Relaxed point defects in Bi2Mg4O9 (P-3c1)

Each is one defect in a periodic cell, named by the atoms that it adds and removes. Nearby atoms may have rearranged, and its site needn't be the most stable one. Unless it was free, the lattice is the bulk crystal's, which may come from another functional.

One O vacancy (Bi16Mg32O71), loosely relaxed in r2SCAN:
119
Lattice="10.5745 0 0 5.2872 9.1578 0 0 0 14.2295" pbc="T T T"
Mg 5.243 3.048 0.238
Mg 7.941 7.629 0.212
Mg 13.241 7.597 0.189
Mg 10.644 3.151 0.331
O 8.697 0.148 1.128
O 1.018 1.547 1.118
O 8.774 2.837 1.125
O 3.389 0.128 1.205
O 3.43 2.864 1.171
O 6.031 4.699 1.184
O 11.352 4.757 1.207
O 3.721 6.144 1.201
O 9.009 6.122 1.161
O 6.12 7.439 1.191
O 11.414 7.456 1.184
O 6.303 1.599 1.255
Bi 2.671 4.585 2.027
Bi 7.93 4.561 1.98
Bi 5.284 9.138 2.016
Bi 10.559 9.136 2.024
Mg 2.645 1.525 2.651
Mg 7.93 1.514 2.696
Mg 5.302 6.1 2.661
Mg 10.585 6.102 2.665
O 1.579 0.005 3.547
O 9.788 1.365 3.542
O 1.861 3.214 3.549
O 7.152 3.211 3.543
O 9.51 4.563 3.527
O 7.16 5.94 3.539
O 4.495 1.355 3.569
O 4.233 4.577 3.569
O 12.44 5.941 3.57
O 4.498 7.787 3.555
O 9.791 7.777 3.57
O 12.15 9.149 3.559
Mg 10.58 3.053 4.45
Mg 5.292 3.049 4.454
Mg 7.933 7.634 4.454
Mg 13.22 7.63 4.462
Bi 0.006 0.003 5.113
Bi 5.287 0.003 5.13
Bi 2.647 4.581 5.13
Bi 7.934 4.588 5.103
O 6.125 1.723 5.913
O 11.41 1.722 5.905
O 3.714 3.006 5.924
O 9 3.014 5.907
O 11.314 4.449 5.914
O 6.044 4.452 5.922
O 8.76 6.29 5.926
O 14.055 6.292 5.935
O 6.36 7.582 5.91
O 11.647 7.588 5.924
O 8.678 9.024 5.929
O 13.965 9.026 5.907
Mg 2.637 1.529 6.887
Mg 7.942 1.537 6.873
Mg 5.295 6.123 6.902
Mg 10.577 6.114 6.879
Mg 5.29 3.06 7.346
Mg 10.574 3.051 7.35
Mg 7.917 7.654 7.364
Mg 13.236 7.652 7.362
O 1.865 0.15 8.299
O 7.152 0.159 8.259
O 4.216 1.585 8.292
O 9.504 1.578 8.269
O 1.832 2.913 8.273
O 7.101 2.887 8.295
O 4.569 4.725 8.302
O 9.825 4.719 8.308
O 6.871 6.173 8.325
O 12.161 6.167 8.282
O 4.476 7.472 8.311
O 9.742 7.455 8.294
Bi 5.277 0.013 9.108
Bi 2.67 4.607 9.1
Bi 7.926 4.589 9.12
Bi 10.555 0.035 9.196
Mg 7.916 1.522 9.742
Mg 2.626 1.53 9.759
Mg 10.576 6.139 9.757
Mg 5.303 6.157 9.812
O 8.943 0.04 10.631
O 11.366 1.445 10.614
O 11.664 4.648 10.637
O 6.063 1.368 10.661
O 3.419 3.214 10.672
O 8.725 3.191 10.684
O 6.357 4.574 10.683
O 3.447 5.932 10.669
O 8.72 5.938 10.685
O 11.384 7.801 10.656
O 8.996 9.149 10.659
O 6.014 7.858 10.756
Mg 10.645 3.142 11.366
Mg 13.279 7.647 11.547
Mg 5.277 3.033 11.563
Mg 7.872 7.659 11.586
Bi 2.641 4.568 12.219
Bi 7.932 4.555 12.225
Bi 10.573 9.126 12.206
Bi 10.524 0.093 12.415
O 4.473 1.679 13.049
O 6.869 2.974 13.046
O 12.088 2.967 13.009
O 9.832 4.287 13.025
O 4.527 4.402 13.049
O 12.357 6.255 13.033
O 9.546 7.537 13.029
O 14.77 7.489 13.021
O 12.473 9.035 13.049
O 7.12 6.244 13.063
O 7.252 8.965 13.051
Mg 2.641 1.475 13.953
Mg 5.279 6.102 13.967
Mg 10.578 6.083 13.984
Mg 7.729 1.503 14.113

One O vacancy (Bi16Mg32O71, charge -1, atomic moments summing to 0.9 μB), relaxed in r2SCAN:
119
Lattice="10.5745 0 0 5.2872 9.1578 0 0 0 14.2295" pbc="T T T"
Mg 5.308 3.065 0.213
Mg 10.59 3.076 0.239
Mg 7.908 7.625 0.249
Mg 13.217 7.658 0.226
O 8.649 0.16 1.14
O 1.148 1.694 1.148
O 3.51 2.961 1.119
O 3.708 6.173 1.148
O 3.355 0.156 1.224
O 6.331 1.576 1.178
O 8.751 2.892 1.16
O 6.034 4.686 1.192
O 11.319 4.753 1.177
O 9.008 6.157 1.188
O 6.154 7.363 1.171
O 11.395 7.456 1.187
Bi 5.276 0.005 1.998
Bi 10.556 0.028 1.959
Bi 7.926 4.588 2
Bi 13.215 4.64 1.988
Mg 2.729 1.704 2.478
Mg 7.942 1.528 2.648
Mg 5.293 6.137 2.649
Mg 10.558 6.104 2.664
O 4.455 1.363 3.545
O 1.867 3.211 3.53
O 4.212 4.582 3.546
O 15.028 7.73 3.548
O 9.738 1.421 3.572
O 7.122 3.203 3.551
O 9.5 4.57 3.568
O 7.153 5.938 3.579
O 12.411 5.948 3.562
O 9.74 7.787 3.568
O 12.121 9.153 3.555
Mg 5.27 3.047 4.447
Mg 10.581 3.015 4.462
Mg 13.224 7.621 4.465
Mg 8.014 7.445 4.634
Bi 7.927 4.512 5.127
Bi 2.638 4.561 5.112
Bi 10.565 9.147 5.115
Bi 15.823 9.124 5.164
O 6.104 1.695 5.926
O 11.448 1.789 5.937
O 3.719 2.995 5.925
O 6.029 4.397 5.934
O 11.32 4.462 5.918
O 11.612 7.57 5.933
O 8.643 8.993 5.887
O 8.992 2.978 5.968
O 8.796 6.188 5.995
O 14.036 6.259 5.953
O 6.431 7.461 5.958
O 13.914 8.989 5.972
Mg 2.623 1.523 6.863
Mg 7.923 1.494 6.889
Mg 5.303 6.076 6.871
Mg 10.593 6.082 6.9
Mg 5.282 3.034 7.349
Mg 10.599 3.037 7.335
Mg 13.216 7.623 7.349
Mg 7.91 7.595 7.385
O 1.902 0.128 8.308
O 7.178 0.12 8.323
O 4.213 1.549 8.282
O 9.512 1.56 8.305
O 7.1 2.842 8.306
O 1.826 2.869 8.318
O 4.552 4.703 8.307
O 9.86 4.689 8.328
O 6.867 6.121 8.33
O 12.153 6.159 8.314
O 4.468 7.432 8.303
O 9.735 7.433 8.307
Bi 2.652 4.581 9.113
Bi 7.949 4.551 9.113
Bi 5.288 9.149 9.116
Bi 10.567 9.145 9.115
Mg 2.644 1.53 9.771
Mg 7.929 1.512 9.782
Mg 5.303 6.09 9.781
Mg 10.579 6.095 9.787
O 0.792 1.361 10.669
O 6.066 1.362 10.667
O 3.442 3.218 10.667
O 8.73 3.197 10.675
O 6.37 4.561 10.668
O 11.658 4.589 10.672
O 8.729 5.932 10.674
O 3.442 5.954 10.665
O 6.078 7.79 10.672
O 11.352 7.789 10.677
O 8.992 9.154 10.672
O 14.287 9.154 10.672
Mg 5.291 3.054 11.554
Mg 10.593 3.06 11.561
Mg 7.932 7.619 11.57
Mg 13.216 7.637 11.561
Bi 5.282 0.006 12.229
Bi 10.576 0.005 12.228
Bi 2.664 4.6 12.229
Bi 7.938 4.569 12.225
O 4.45 1.718 13.036
O 9.755 1.721 13.035
O 6.868 2.991 13.028
O 12.155 3.031 13.011
O 9.839 4.45 13.034
O 4.574 4.461 13.013
O 7.114 6.281 13.021
O 12.388 6.309 13.036
O 14.798 7.587 13.032
O 7.188 9.022 13.033
O 12.468 9.031 13.023
O 9.501 7.601 13.061
Mg 7.935 1.528 13.995
Mg 2.624 1.555 13.952
Mg 5.314 6.113 14.005
Mg 10.572 6.117 13.994
